Relaxed surfaces of KClF6 (R-3)

Miller indices refer to the conventional cell with roughly a = 7.4 Å, c = 7.2 Å. A slab's termination, or an adsorbate's site, needn't be the most stable one. Unless it was free, the lattice is the bulk crystal's, which may come from another functional.

A (11-20) slab (3 Cl, 18 F and 3 K atoms), relaxed in r2SCAN:
24
Lattice="4.887 0 0 -1.442 6.2161 0 0 0 25.7391" pbc="T T F"
F 2.591 5.542 7.743
F 1.306 0.446 8.05
F 4.146 1.612 8.783
Cl 3.442 6.206 9.101
F -0.698 4.572 9.345
K 1.73 3.08 9.376
F 2.041 5.704 10.177
F 0.924 0.717 10.525
F 3.337 2.353 11.467
F 0.679 3.57 11.843
F 3.424 4.694 12.501
K 2.444 0 12.87
Cl -0.721 3.108 12.87
F 0.021 1.522 13.238
F 2.766 2.646 13.897
F 0.108 3.863 14.272
F 2.521 5.499 15.214
F 1.404 0.512 15.562
F 4.143 1.644 16.394
K 1.715 3.136 16.363
Cl 0.003 0.01 16.638
F -0.701 4.604 16.956
F 2.139 5.77 17.689
F 0.854 0.674 17.996

A (41-50) slab (8 Cl, 48 F and 8 K atoms), relaxed in r2SCAN:
64
Lattice="7.1069 0 0 -2.369 11.3092 0 0 0 28.0063" pbc="T T F"
F -1.318 8.322 7.729
F 3.818 9.724 7.965
F 3.801 7.495 8.858
F 5.82 1.146 9.141
Cl 4.835 8.864 9.063
F -1.129 10.345 9.194
F 3.78 2.502 9.309
K 1.249 8.937 9.421
F 3.719 0.199 10.21
F -1.168 7.854 10.18
Cl 4.787 1.666 10.447
F 3.732 9.43 10.445
K 1.239 1.457 10.64
F 5.814 3.115 10.608
F 3.419 5.066 10.605
F 1.339 6.48 10.631
F 5.89 0.771 11.629
F 1.322 4.173 11.649
F 3.674 2.227 11.794
Cl 2.374 5.627 11.862
K -1.155 5.722 12.016
F 3.431 7.062 12.034
F 1.126 9.049 12.076
F -1.015 10.493 12.111
F 3.4 4.782 13.046
F 1.262 6.233 13.21
F -1.04 8.25 13.223
K 3.574 9.749 13.258
F 1.072 1.796 13.385
F 6.078 3.238 13.436
Cl 0.018 9.687 13.353
F 1.069 11.137 13.474
F 6.038 0.98 14.532
F 1.029 8.879 14.571
F -1.072 10.321 14.621
Cl -0.018 2.43 14.653
K 3.533 2.368 14.749
F 1.04 3.867 14.783
F 5.845 5.884 14.796
F 3.707 7.335 14.96
F 1.015 1.624 15.896
F 5.981 3.068 15.93
F 3.676 5.055 15.973
K 1.155 6.394 15.99
Cl 4.733 6.49 16.144
F 3.433 9.89 16.212
F 3.586 0.037 16.378
F -1.322 7.944 16.358
F 5.768 5.637 17.376
F 3.688 7.051 17.401
F 1.293 9.002 17.398
K -1.239 10.66 17.366
F 3.375 2.687 17.561
Cl 2.32 10.451 17.559
F 5.757 0.609 17.796
F 1.168 4.263 17.826
K 5.858 3.18 18.585
F 3.327 9.614 18.698
F 1.129 1.772 18.812
Cl 2.272 3.253 18.944
F 1.287 10.971 18.865
F 3.306 4.622 19.148
F 3.289 2.393 20.041
F 1.318 3.795 20.278

A (10-10) slab (5 Cl, 30 F and 5 K atoms), relaxed in r2SCAN:
40
Lattice="7.1069 0 0 0 7.4036 0 0 0 26.9359" pbc="T T F"
F 1.044 3.403 7.73
F 6.182 4.733 8.227
F 6.166 2.374 8.692
Cl 0.097 3.685 9.145
K 3.627 3.682 9.493
F 1.231 5.11 9.54
F 1.212 2.487 10.045
F 5.811 7.056 9.961
F 3.738 1.053 10.253
F 6.1 3.987 10.62
F 3.703 6.002 10.858
Cl 4.775 7.399 11.309
K 1.25 7.386 11.395
F 5.833 1.365 11.717
F 3.497 3.297 12.125
F 5.806 6.352 12.317
F 1.38 4.726 12.385
F 3.676 0.355 12.741
F 1.311 2.314 13.056
Cl 2.369 3.702 13.468
K 5.922 3.702 13.468
F 3.427 5.09 13.88
F 1.062 7.048 14.195
F 6.039 1.052 14.619
F 3.358 2.678 14.551
F 1.241 4.106 14.81
F 6.012 6.039 15.219
K 3.488 0.018 15.541
Cl 7.069 0.005 15.627
F 1.035 1.402 16.078
F 5.744 3.417 16.316
F 1 6.351 16.683
F 3.525 4.916 16.891
F 6.034 0.348 16.975
F 3.507 2.294 17.396
K 1.111 3.722 17.442
Cl 4.641 3.719 17.79
F 5.679 5.029 18.244
F 5.663 2.671 18.709
F 3.694 4 19.206

A (3-1-21) slab (10 Cl, 60 F and 10 K atoms), relaxed in r2SCAN:
80
Lattice="9.774 0 0 2.163 10.032 0 0 0 27.0346" pbc="T T F"
F 4.297 6.854 7.748
F 9.184 6.877 7.741
F 1.599 5.766 7.82
F 6.431 5.659 7.863
F 6.332 8.208 7.855
F 11.209 8.186 8.026
K 8.616 9.573 8.188
Cl 5.585 6.897 8.838
Cl 10.528 6.83 8.874
F 9.821 5.326 9.7
F 4.825 5.528 9.772
F 4.715 8.094 9.81
F 7.606 1.317 9.856
F 2.179 6.794 10.001
F 9.643 8.053 9.997
F 7.051 6.905 10.06
F 0.077 0.086 10.156
F 2.75 1.253 10.171
K 7.3 4.208 10.224
F 7.092 10.009 10.208
F 4.845 2.604 10.287
F 9.786 2.58 10.269
K 2.448 4.119 10.294
Cl 8.992 1.232 11.137
Cl 4.12 1.212 11.259
F 10.429 9.889 12.04
F 5.54 9.911 12.138
F 8.131 2.441 12.206
K 8.04 8.273 12.198
F 0.546 1.19 12.264
F 3.276 2.382 12.313
K 3.11 8.314 12.278
F 5.53 1.133 12.4
F 3.471 5.478 12.409
F 8.39 5.474 12.38
F 5.721 4.24 12.508
F 10.62 4.206 12.55
F 5.601 6.802 12.562
F 10.529 6.77 12.551
Cl 4.887 5.464 13.517
Cl 9.774 5.464 13.517
F 4.173 4.126 14.473
F 9.019 4.158 14.484
F 4.053 6.687 14.527
F 8.928 6.721 14.485
F 6.303 5.449 14.625
F 4.244 9.795 14.635
F 1.384 5.453 14.655
F 6.498 8.546 14.721
K 6.664 2.614 14.756
K 1.734 2.654 14.837
F 11.418 8.487 14.829
F 9.228 9.737 14.77
F 4.234 1.016 14.897
F 9.119 1.038 14.995
Cl 5.654 9.715 15.776
Cl 10.556 9.696 15.898
K 7.326 6.809 16.741
F 4.929 8.324 16.748
F 2.682 0.919 16.827
K 2.474 6.719 16.81
F 9.762 8.348 16.766
F 7.534 0.809 16.878
F 7.024 9.674 16.864
F 9.905 2.875 17.038
F 2.723 4.023 16.974
F 7.596 4.134 17.034
F 5.059 2.833 17.224
F 2.168 9.611 17.178
F 4.95 5.399 17.263
F 9.728 5.602 17.335
Cl 4.189 4.031 18.197
Cl 9.02 4.098 18.161
K 1.158 1.354 18.846
F 8.339 2.742 19.009
F 3.442 2.72 19.18
F 8.175 5.161 19.214
F 3.343 5.269 19.172
F 5.477 4.073 19.287
F 10.364 4.051 19.294
